Relaxed structures from a DFT study of Cl on O's site in Cu2O (Pn-3m)

They can include metastable forms and reference structures, such as a clean host or a free molecule. Learned potentials proposed many of the starting structures, and made any amorphous part.

The perfect supercell (80 Cu and 40 O atoms), relaxed in HSE06:
120
Lattice="-8.5633 4.2816 8.5633 8.5633 -8.5633 4.2816 8.5633 4.2816 8.5633" pbc="T T T"
O 0.001 0 0
Cu 1.07 -1.07 1.071
O 2.14 -2.141 2.141
Cu 3.211 -1.07 3.211
Cu 1.07 1.071 3.211
O 4.282 -4.282 4.282
O 0 0 4.282
O 4.282 0 4.282
Cu 7.493 -7.493 5.352
Cu 5.352 -5.352 5.352
Cu 3.211 -3.211 5.352
Cu 7.493 -3.211 5.352
Cu 1.07 -1.07 5.352
Cu 5.352 -1.07 5.352
Cu -1.071 1.07 5.352
Cu 3.211 1.071 5.352
O 6.422 -6.423 6.423
O 2.141 -2.141 6.422
O 6.422 -2.141 6.423
O -2.141 2.141 6.423
O 2.14 2.141 6.422
O 6.423 2.141 6.422
Cu 7.492 -5.352 7.493
Cu 1.071 -3.211 7.493
Cu 5.352 -3.211 7.493
Cu 9.633 -3.211 7.494
Cu -1.07 -1.071 7.493
Cu 3.212 -1.07 7.493
Cu 7.493 -1.07 7.493
Cu -3.211 1.07 7.493
Cu 1.07 1.07 7.493
Cu 5.352 1.071 7.493
Cu -5.352 3.211 7.493
Cu -1.071 3.211 7.493
Cu 3.211 3.211 7.493
Cu 7.493 3.212 7.493
O 4.282 -4.282 8.563
O 8.563 -4.282 8.564
O 0 0 8.563
O 4.282 0.001 8.563
O 8.563 0 8.564
O -4.281 4.282 8.564
O 0 4.281 8.564
O 4.282 4.282 8.563
Cu 5.352 -5.352 9.634
Cu 9.633 -5.352 9.634
Cu 3.211 -3.211 9.634
Cu 7.492 -3.211 9.634
Cu 11.774 -3.211 9.634
Cu 1.07 -1.07 9.633
Cu 5.352 -1.07 9.634
Cu 9.633 -1.07 9.634
Cu -1.071 1.07 9.634
Cu 3.211 1.07 9.634
Cu 7.493 1.071 9.634
Cu -3.211 3.211 9.634
Cu 1.07 3.211 9.634
Cu 5.352 3.211 9.634
O 2.141 -2.14 10.704
O 6.422 -2.14 10.704
O 10.703 -2.141 10.705
O -2.141 2.141 10.704
O 2.14 2.14 10.704
O 6.422 2.141 10.704
Cu 1.071 -3.211 11.774
Cu 5.352 -3.211 11.775
Cu 9.633 -3.211 11.775
Cu 13.915 -3.211 11.774
Cu -1.071 -1.07 11.774
Cu 3.211 -1.07 11.775
Cu 7.493 -1.07 11.775
Cu 11.774 -1.07 11.775
Cu -3.211 1.071 11.775
Cu 1.07 1.07 11.775
Cu 5.352 1.07 11.775
Cu 9.634 1.07 11.775
Cu -1.07 3.211 11.775
Cu 3.211 3.211 11.775
Cu 7.493 3.211 11.775
Cu -3.211 5.353 11.775
Cu 1.071 5.352 11.775
Cu 5.352 5.352 11.775
O 0 0 12.845
O 4.282 0 12.845
O 8.563 0 12.845
O 0 4.282 12.845
O 4.282 4.281 12.845
Cu 3.211 -3.211 13.915
Cu 7.493 -3.211 13.916
Cu 11.775 -3.211 13.915
Cu 1.07 -1.07 13.916
Cu 5.352 -1.07 13.916
Cu 9.634 -1.071 13.916
Cu 3.211 1.07 13.916
Cu 7.493 1.07 13.916
Cu 1.07 3.211 13.916
Cu 5.352 3.211 13.916
Cu -1.07 5.352 13.915
Cu 3.211 5.352 13.916
O 2.141 -2.141 14.986
O 6.422 -2.14 14.986
O 10.704 -2.141 14.986
O 2.14 2.141 14.986
O 6.422 2.141 14.986
O 2.141 6.422 14.986
Cu 3.211 -1.07 16.056
Cu 7.493 -1.07 16.056
Cu 11.775 -1.071 16.056
Cu 5.352 1.07 16.056
Cu 3.211 3.211 16.057
Cu 1.071 5.352 16.056
O 4.281 0 17.127
O 8.564 0 17.127
O 4.281 4.282 17.127
Cu 5.352 -1.07 18.197
Cu 9.634 -1.07 18.197
Cu 7.493 1.071 18.197
Cu 5.351 3.211 18.197
Cu 3.211 5.352 18.197
O 6.422 2.141 19.267

A periodic cell (1 Cl, 80 Cu and 39 O atoms, charge +1), relaxed in HSE06:
120
Lattice="-8.5633 4.2816 8.5633 8.5633 -8.5633 4.2816 8.5633 4.2816 8.5633" pbc="T T T"
Cu 1.081 -1.074 1.086
O 2.135 -2.15 2.146
Cu 3.195 -1.074 3.203
Cu 0.895 0.872 3.361
O 4.239 0.037 4.247
O 4.293 -4.28 4.282
O -0.16 -0.192 4.418
Cu 7.385 -3.088 5.316
Cu 5.301 -1.018 5.348
Cu 7.498 -7.483 5.364
Cu 5.353 -5.352 5.356
Cu 3.23 -3.23 5.364
Cu 1.024 -1.176 5.434
Cu -1.148 0.999 5.421
Cu 3.201 1.085 5.356
O 6.426 -6.422 6.424
O 2.145 2.146 6.432
O -2.155 2.156 6.431
O 2.177 -2.18 6.456
O 6.355 -2.071 6.45
O 6.488 2.115 6.494
Cu -5.307 3.128 7.386
Cu 7.498 -5.362 7.483
Cu 1.085 -3.233 7.512
Cu 5.326 -3.191 7.499
Cu 9.644 -3.208 7.48
Cu -1.065 -1.07 7.499
Cu 3.22 -1.082 7.509
Cu 7.473 -1.043 7.502
Cu -3.215 1.066 7.493
Cu 1.075 1.072 7.5
Cu 5.37 1.063 7.521
Cu -1.062 3.208 7.488
Cu 3.213 3.218 7.507
Cu 7.544 3.217 7.548
O -4.122 4.142 8.371
O 8.606 -4.318 8.527
O 4.282 -4.289 8.554
O 0.006 0 8.564
O 4.275 0 8.565
O 8.569 0 8.564
O -0.011 4.281 8.564
Cu 5.356 -5.357 9.613
Cu 9.649 -5.36 9.638
Cu 3.213 -3.217 9.622
Cu 7.543 -3.217 9.582
Cu 1.074 -1.071 9.629
Cu 5.37 -1.063 9.608
Cu 9.624 -1.055 9.647
Cu 7.473 1.042 9.627
Cu -1.065 1.071 9.63
Cu 3.22 1.083 9.62
Cu -3.134 3.142 9.565
Cu 1.086 3.233 9.617
Cu 5.326 3.191 9.63
Cu 11.819 -3.128 9.744
O 6.488 -2.115 10.636
O 2.145 -2.145 10.697
O 10.665 -2.106 10.746
O -2.126 2.132 10.721
O 6.354 2.07 10.678
O 2.178 2.18 10.673
Cu 5.458 -3.252 11.651
Cu -1.148 -0.999 11.708
Cu 1.025 1.177 11.695
Cu 1.085 -3.202 11.773
Cu 9.614 -3.199 11.796
Cu 13.919 -3.206 11.798
Cu 3.2 -1.085 11.774
Cu 7.518 -1.066 11.756
Cu 11.759 -1.052 11.799
Cu 5.3 1.018 11.782
Cu -3.219 1.077 11.772
Cu 9.631 1.057 11.782
Cu 7.385 3.088 11.813
Cu -1.073 3.232 11.771
Cu 3.23 3.231 11.765
Cu -3.216 5.362 11.767
Cu 1.069 5.358 11.771
Cu 5.353 5.352 11.774
O -0.159 0.191 12.71
O -0.001 4.293 12.838
O 4.293 4.281 12.847
O 12.845 -4.273 12.857
O 0.043 -4.245 12.884
O 4.239 -0.037 12.883
O 8.562 -0.011 12.854
Cu 3.387 -3.358 13.712
Cu 0.898 -0.873 13.766
Cu 7.491 -3.21 13.918
Cu 11.775 -3.206 13.923
Cu 5.347 -1.081 13.925
Cu 9.632 -1.076 13.922
Cu 7.49 1.05 13.922
Cu 3.195 1.074 13.926
Cu 1.068 3.225 13.911
Cu 5.344 3.205 13.92
Cu -1.046 5.348 13.936
Cu 3.196 5.334 13.894
O 2.102 6.389 14.946
Cl 2.144 -2.141 14.987
O 6.417 -2.141 14.987
O 10.703 -2.141 14.987
O 6.437 2.149 14.972
O 2.136 2.151 14.983
Cu 1.061 5.337 16.046
Cu 7.491 -1.072 16.056
Cu 11.775 -1.075 16.052
Cu 5.429 1.14 16.128
Cu 3.208 3.218 16.057
Cu 3.385 -0.923 16.264
O 8.552 0.001 17.128
O 4.278 4.282 17.128
O 4.441 0.14 17.321
Cu 9.613 -1.082 18.177
Cu 7.501 1.073 18.204
Cu 5.348 3.216 18.199
Cu 3.208 5.346 18.199
Cu 5.459 -1.03 18.323
O 6.408 2.125 19.261

The perfect supercell (80 Cu and 40 O atoms), relaxed in DD-r2SCAN (12.1% exact exchange):
120
Lattice="-8.4975 4.2487 8.4975 8.4975 -8.4975 4.2487 8.4975 4.2487 8.4975" pbc="T T T"
O 0 0 0.001
Cu 1.062 -1.062 1.062
O 2.124 -2.124 2.124
Cu 3.186 -1.062 3.187
Cu 1.062 1.062 3.187
O 4.249 -4.249 4.249
O 0 0 4.249
O 4.249 0 4.249
Cu 7.435 -7.435 5.312
Cu 5.311 -5.311 5.311
Cu 3.187 -3.187 5.311
Cu 7.435 -3.187 5.311
Cu 1.062 -1.062 5.311
Cu 5.311 -1.062 5.311
Cu -1.062 1.062 5.311
Cu 3.186 1.062 5.311
O 6.373 -6.373 6.374
O 2.124 -2.125 6.373
O 6.373 -2.125 6.373
O -2.125 2.124 6.373
O 2.124 2.125 6.374
O 6.373 2.124 6.373
Cu 7.435 -5.311 7.436
Cu 1.062 -3.187 7.436
Cu 5.311 -3.186 7.435
Cu 9.56 -3.186 7.435
Cu -1.062 -1.062 7.435
Cu 3.186 -1.062 7.436
Cu 7.435 -1.062 7.435
Cu -3.187 1.062 7.435
Cu 1.062 1.062 7.436
Cu 5.311 1.062 7.436
Cu -5.311 3.187 7.436
Cu -1.062 3.187 7.435
Cu 3.186 3.187 7.436
Cu 7.435 3.187 7.436
O 4.249 -4.248 8.498
O 8.498 -4.248 8.498
O 0 0 8.497
O 4.249 0 8.498
O 8.497 0 8.497
O -4.249 4.249 8.498
O 0 4.249 8.498
O 4.249 4.249 8.498
Cu 5.311 -5.311 9.56
Cu 9.56 -5.311 9.56
Cu 3.186 -3.186 9.56
Cu 7.435 -3.186 9.56
Cu 11.684 -3.186 9.56
Cu 1.062 -1.062 9.56
Cu 5.311 -1.062 9.56
Cu 9.56 -1.062 9.56
Cu -1.062 1.062 9.559
Cu 3.186 1.063 9.56
Cu 7.435 1.062 9.56
Cu -3.187 3.187 9.559
Cu 1.062 3.187 9.56
Cu 5.311 3.187 9.56
O 2.124 -2.124 10.622
O 6.373 -2.124 10.622
O 10.622 -2.124 10.622
O -2.125 2.124 10.621
O 2.124 2.125 10.622
O 6.373 2.124 10.622
Cu 1.062 -3.187 11.685
Cu 5.311 -3.186 11.684
Cu 9.56 -3.186 11.684
Cu 13.808 -3.186 11.685
Cu -1.062 -1.062 11.684
Cu 3.186 -1.062 11.684
Cu 7.435 -1.062 11.684
Cu 11.684 -1.062 11.684
Cu -3.187 1.062 11.684
Cu 1.062 1.062 11.684
Cu 5.311 1.062 11.684
Cu 9.56 1.062 11.684
Cu -1.063 3.186 11.684
Cu 3.187 3.187 11.684
Cu 7.435 3.187 11.684
Cu -3.187 5.311 11.684
Cu 1.062 5.311 11.684
Cu 5.311 5.311 11.685
O 0.001 0 12.746
O 4.249 0 12.746
O 8.498 0 12.746
O 0 4.249 12.746
O 4.249 4.249 12.747
Cu 3.186 -3.186 13.809
Cu 7.435 -3.187 13.809
Cu 11.684 -3.186 13.809
Cu 1.062 -1.062 13.809
Cu 5.311 -1.062 13.809
Cu 9.56 -1.062 13.809
Cu 3.187 1.062 13.808
Cu 7.436 1.062 13.808
Cu 1.062 3.187 13.808
Cu 5.311 3.186 13.809
Cu -1.063 5.311 13.809
Cu 3.186 5.311 13.809
O 2.124 -2.124 14.871
O 6.373 -2.125 14.871
O 10.621 -2.124 14.871
O 2.124 2.124 14.87
O 6.373 2.124 14.871
O 2.124 6.373 14.871
Cu 3.186 -1.062 15.933
Cu 7.435 -1.062 15.933
Cu 11.684 -1.062 15.933
Cu 5.311 1.062 15.933
Cu 3.187 3.186 15.933
Cu 1.062 5.311 15.933
O 4.249 0 16.995
O 8.497 0 16.995
O 4.249 4.249 16.995
Cu 5.311 -1.062 18.058
Cu 9.559 -1.062 18.058
Cu 7.435 1.062 18.058
Cu 5.311 3.187 18.057
Cu 3.187 5.311 18.057
O 6.373 2.124 19.12

A periodic cell (1 Cl, 80 Cu and 39 O atoms, charge +1), relaxed in DD-r2SCAN (12.1% exact exchange):
120
Lattice="-8.4975 4.2487 8.4975 8.4975 -8.4975 4.2487 8.4975 4.2487 8.4975" pbc="T T T"
Cu 1.071 -1.068 1.077
O 2.113 -2.148 2.123
Cu 3.162 -1.076 3.174
Cu 0.89 0.839 3.296
O 4.256 -4.254 4.24
O 4.197 0.037 4.2
O -0.162 -0.192 4.371
Cu 7.438 -7.422 5.323
Cu 5.306 -5.314 5.31
Cu 3.204 -3.206 5.311
Cu 7.321 -3.056 5.276
Cu 5.251 -1.002 5.298
Cu 3.178 1.077 5.314
Cu 1.015 -1.166 5.379
Cu -1.137 0.992 5.37
O 6.368 -6.373 6.373
O 2.163 -2.159 6.393
O 6.298 -2.041 6.398
O -2.133 2.142 6.376
O 2.135 2.124 6.394
O 6.446 2.102 6.458
Cu -5.263 3.113 7.328
Cu 7.439 -5.323 7.423
Cu 1.082 -3.202 7.445
Cu 5.284 -3.162 7.435
Cu 9.568 -3.18 7.421
Cu -1.061 -1.063 7.437
Cu 3.194 -1.071 7.444
Cu 7.415 -1.028 7.442
Cu -3.183 1.06 7.433
Cu 1.065 1.061 7.446
Cu -1.048 3.18 7.429
Cu 5.329 1.056 7.468
Cu 3.193 3.189 7.459
Cu 7.495 3.199 7.498
O -4.084 4.118 8.303
O 4.254 -4.257 8.481
O 8.55 -4.297 8.458
O -0.002 0 8.497
O 4.238 0 8.498
O 8.508 0 8.497
O -0.007 4.24 8.504
O 4.254 4.258 8.514
Cu 5.321 -5.315 9.532
Cu 3.193 -3.189 9.536
Cu 7.495 -3.199 9.498
Cu 1.065 -1.061 9.549
Cu 5.329 -1.056 9.527
Cu -3.11 3.123 9.491
Cu 1.082 3.202 9.55
Cu 9.583 -5.323 9.571
Cu 9.551 -1.054 9.567
Cu 7.415 1.028 9.553
Cu -1.061 1.063 9.558
Cu 3.194 1.071 9.551
Cu 5.284 3.162 9.56
Cu 11.732 -3.113 9.667
O 6.446 -2.102 10.537
O 2.135 -2.124 10.601
O 6.297 2.04 10.597
O -2.113 2.118 10.64
O 2.164 2.159 10.601
O 10.58 -2.102 10.658
Cu 5.425 -3.227 11.55
Cu -1.136 -0.992 11.625
Cu 1.015 1.167 11.615
Cu 1.085 -3.174 11.672
Cu 9.541 -3.185 11.706
Cu 13.819 -3.182 11.712
Cu 3.178 -1.077 11.681
Cu 7.46 -1.064 11.659
Cu 11.664 -1.052 11.702
Cu 5.251 1.002 11.697
Cu 9.552 1.037 11.686
Cu -3.2 1.067 11.677
Cu 7.32 3.056 11.718
Cu -1.071 3.213 11.681
Cu 3.204 3.207 11.684
Cu -3.188 5.322 11.673
Cu 1.058 5.321 11.68
Cu 5.306 5.314 11.685
O -0.162 0.192 12.623
O -0.006 4.267 12.739
O 0.052 -4.2 12.786
O 4.197 -0.037 12.795
O 8.491 -0.018 12.754
O 4.256 4.254 12.755
Cu 3.365 -3.291 13.573
Cu 0.891 -0.838 13.699
Cu 7.439 -3.189 13.814
Cu 11.687 -3.182 13.818
Cu 5.309 -1.073 13.819
Cu 9.556 -1.072 13.812
Cu 7.427 1.036 13.811
Cu 3.162 1.076 13.821
Cu 1.055 3.213 13.807
Cu 5.298 3.182 13.815
Cu -1.038 5.313 13.834
Cu 3.166 5.301 13.791
O 2.082 6.351 14.834
Cl 2.132 -2.124 14.871
O 6.376 -2.124 14.871
O 10.621 -2.124 14.871
O 2.113 2.148 14.871
O 6.385 2.13 14.852
Cu 7.439 -1.06 15.928
Cu 11.687 -1.066 15.923
Cu 3.186 3.199 15.934
Cu 1.054 5.303 15.925
Cu 5.388 1.126 16.002
Cu 3.365 -0.957 16.169
O 8.49 0.009 16.988
O 4.256 4.249 16.995
O 4.414 0.131 17.19
Cu 9.541 -1.063 18.035
Cu 7.45 1.069 18.063
Cu 5.315 3.189 18.06
Cu 3.186 5.299 18.056
Cu 5.426 -1.021 18.192
O 6.364 2.107 19.116

The perfect supercell (80 Cu and 40 O atoms), relaxed in r2SCAN:
120
Lattice="-8.4939 4.2469 8.4939 8.4939 -8.4939 4.2469 8.4939 4.2469 8.4939" pbc="T T T"
O 0 0 0
Cu 1.062 -1.062 1.062
O 2.123 -2.123 2.124
Cu 3.185 -1.062 3.185
Cu 1.062 1.062 3.185
O 4.247 -4.247 4.247
O 0 0 4.247
O 4.247 0 4.247
Cu 7.432 -7.432 5.309
Cu 5.309 -5.309 5.309
Cu 3.185 -3.185 5.309
Cu 7.432 -3.185 5.309
Cu 1.062 -1.062 5.309
Cu 5.309 -1.062 5.309
Cu -1.062 1.062 5.309
Cu 3.185 1.062 5.309
O 6.37 -6.37 6.371
O 2.123 -2.123 6.371
O 6.37 -2.123 6.371
O -2.124 2.123 6.371
O 2.123 2.124 6.37
O 6.37 2.124 6.371
Cu 7.432 -5.309 7.432
Cu 1.062 -3.185 7.432
Cu 5.309 -3.185 7.432
Cu 9.555 -3.185 7.432
Cu -1.062 -1.062 7.432
Cu 3.185 -1.062 7.432
Cu 7.432 -1.062 7.432
Cu -3.185 1.062 7.432
Cu 1.062 1.062 7.432
Cu 5.309 1.062 7.432
Cu -5.309 3.185 7.432
Cu -1.062 3.185 7.432
Cu 3.185 3.185 7.432
Cu 7.432 3.185 7.432
O 4.247 -4.247 8.494
O 8.494 -4.247 8.494
O 0 0 8.494
O 4.247 0 8.494
O 8.494 0 8.494
O -4.247 4.247 8.494
O 0 4.247 8.494
O 4.247 4.247 8.494
Cu 5.309 -5.309 9.556
Cu 9.555 -5.309 9.556
Cu 3.185 -3.185 9.556
Cu 7.432 -3.185 9.556
Cu 11.679 -3.185 9.556
Cu 1.062 -1.062 9.556
Cu 5.309 -1.062 9.556
Cu 9.555 -1.061 9.556
Cu -1.062 1.062 9.556
Cu 3.185 1.062 9.556
Cu 7.432 1.062 9.556
Cu -3.185 3.185 9.556
Cu 1.061 3.185 9.556
Cu 5.308 3.185 9.556
O 2.123 -2.123 10.618
O 6.37 -2.123 10.618
O 10.617 -2.123 10.618
O -2.124 2.123 10.618
O 2.123 2.124 10.617
O 6.37 2.124 10.618
Cu 1.062 -3.185 11.679
Cu 5.308 -3.185 11.679
Cu 9.555 -3.185 11.679
Cu 13.802 -3.185 11.679
Cu -1.062 -1.062 11.679
Cu 3.185 -1.062 11.679
Cu 7.432 -1.062 11.679
Cu 11.679 -1.062 11.679
Cu -3.185 1.062 11.679
Cu 1.062 1.062 11.679
Cu 5.308 1.062 11.679
Cu 9.555 1.062 11.679
Cu -1.062 3.185 11.679
Cu 3.185 3.185 11.679
Cu 7.432 3.185 11.679
Cu -3.185 5.309 11.679
Cu 1.062 5.309 11.679
Cu 5.309 5.309 11.679
O 0 0 12.741
O 4.247 0 12.741
O 8.494 0 12.741
O 0 4.247 12.741
O 4.247 4.247 12.741
Cu 3.185 -3.185 13.803
Cu 7.432 -3.185 13.803
Cu 11.679 -3.185 13.803
Cu 1.062 -1.062 13.803
Cu 5.309 -1.062 13.803
Cu 9.556 -1.062 13.803
Cu 3.185 1.062 13.803
Cu 7.432 1.062 13.803
Cu 1.062 3.185 13.803
Cu 5.309 3.185 13.803
Cu -1.062 5.309 13.803
Cu 3.185 5.309 13.803
O 2.123 -2.123 14.865
O 6.37 -2.123 14.865
O 10.617 -2.123 14.865
O 2.123 2.124 14.865
O 6.37 2.123 14.865
O 2.123 6.37 14.864
Cu 3.185 -1.062 15.926
Cu 7.432 -1.062 15.926
Cu 11.679 -1.062 15.926
Cu 5.308 1.062 15.926
Cu 3.185 3.185 15.926
Cu 1.062 5.309 15.926
O 4.247 0 16.988
O 8.494 0 16.988
O 4.247 4.247 16.988
Cu 5.309 -1.062 18.05
Cu 9.556 -1.062 18.05
Cu 7.432 1.062 18.05
Cu 5.309 3.185 18.05
Cu 3.185 5.309 18.05
O 6.37 2.123 19.112

A periodic cell (1 Cl, 80 Cu and 39 O atoms, charge +1), relaxed in r2SCAN:
120
Lattice="-8.4939 4.2469 8.4939 8.4939 -8.4939 4.2469 8.4939 4.2469 8.4939" pbc="T T T"
Cu 1.054 -1.076 1.07
O 2.086 -2.18 2.106
Cu 0.891 0.709 3.14
Cu 3.12 -1.111 3.177
O 4.248 -4.272 4.239
O 4.169 0.011 4.18
O -0.161 -0.182 4.349
Cu 7.452 -7.423 5.318
Cu 5.31 -5.322 5.307
Cu 3.196 -3.211 5.297
Cu 7.309 -3.049 5.272
Cu 5.234 -1.007 5.284
Cu 3.19 1.067 5.319
Cu 1.011 -1.158 5.359
Cu -1.123 1.001 5.355
O 6.383 -6.37 6.371
O 2.161 -2.15 6.372
O 6.292 -2.023 6.391
O -2.114 2.145 6.375
O 2.161 2.109 6.421
O 6.447 2.108 6.473
Cu -5.258 3.13 7.333
Cu 7.453 -5.318 7.423
Cu 1.083 -3.196 7.423
Cu 5.289 -3.159 7.421
Cu 9.548 -3.168 7.423
Cu -1.074 -1.062 7.429
Cu 3.189 -1.067 7.43
Cu 7.414 -1.017 7.435
Cu -3.165 1.064 7.429
Cu -1.034 3.18 7.436
Cu 1.064 1.053 7.45
Cu 5.325 1.059 7.475
Cu 3.21 3.182 7.485
Cu 7.506 3.212 7.492
O -4.084 4.133 8.311
O 4.27 -4.265 8.465
O 8.572 -4.314 8.474
O -0.017 0 8.493
O 4.229 -0.001 8.494
O 8.514 0 8.494
O -0.004 4.239 8.521
Cu 5.34 -5.312 9.523
Cu 3.211 -3.181 9.503
Cu 7.506 -3.212 9.495
Cu 1.064 -1.053 9.537
Cu 5.325 -1.061 9.513
Cu -3.121 3.131 9.498
Cu 9.62 -5.316 9.599
Cu 9.551 -1.066 9.559
Cu 7.413 1.016 9.552
Cu -1.073 1.062 9.558
Cu 3.189 1.067 9.557
Cu 1.083 3.197 9.564
Cu 5.289 3.158 9.566
Cu 11.73 -3.129 9.655
O 6.447 -2.109 10.516
O 2.161 -2.109 10.566
O 10.576 -2.121 10.648
O 6.291 2.022 10.596
O -2.128 2.113 10.64
O 2.162 2.151 10.614
Cu 5.432 -3.233 11.539
Cu 1.126 -3.177 11.636
Cu 7.448 -1.076 11.65
Cu -1.122 -1.002 11.632
Cu 1.012 1.159 11.628
Cu 9.542 -3.195 11.709
Cu 13.834 -3.182 11.712
Cu 3.189 -1.068 11.67
Cu 11.656 -1.071 11.693
Cu 5.234 1.006 11.704
Cu 9.528 1.006 11.674
Cu -3.212 1.056 11.674
Cu 7.308 3.048 11.714
Cu -1.091 3.215 11.677
Cu 3.196 3.212 11.69
Cu -3.207 5.315 11.673
Cu 1.047 5.327 11.673
Cu 5.309 5.323 11.681
O -0.159 0.182 12.638
O -0.027 4.278 12.725
O 4.248 4.272 12.749
O 0.077 -4.179 12.759
O 12.764 -4.229 12.77
O 4.169 -0.012 12.809
O 8.467 -0.031 12.756
Cu 3.37 -3.129 13.432
Cu 7.427 -3.189 13.821
Cu 11.689 -3.178 13.819
Cu 5.288 -1.068 13.809
Cu 9.541 -1.079 13.809
Cu 0.896 -0.704 13.847
Cu 7.402 1.031 13.804
Cu 3.12 1.112 13.811
Cu 1.035 3.242 13.807
Cu 5.282 3.191 13.808
Cu -1.047 5.322 13.832
Cu 3.162 5.318 13.789
O 6.366 2.133 14.841
O 2.082 6.368 14.834
Cl 2.133 -2.123 14.865
O 6.351 -2.124 14.865
O 10.615 -2.123 14.864
O 2.087 2.182 14.881
Cu 7.427 -1.058 15.907
Cu 11.689 -1.068 15.909
Cu 3.188 3.207 15.936
Cu 1.057 5.313 15.922
Cu 5.373 1.116 15.985
Cu 3.373 -1.122 16.299
O 8.49 0.008 16.959
O 4.274 4.247 16.988
O 4.411 0.114 17.171
Cu 9.542 -1.051 18.019
Cu 7.461 1.067 18.046
Cu 3.188 5.288 18.04
Cu 5.329 3.184 18.053
Cu 5.432 -1.014 18.191
O 6.381 2.101 19.107
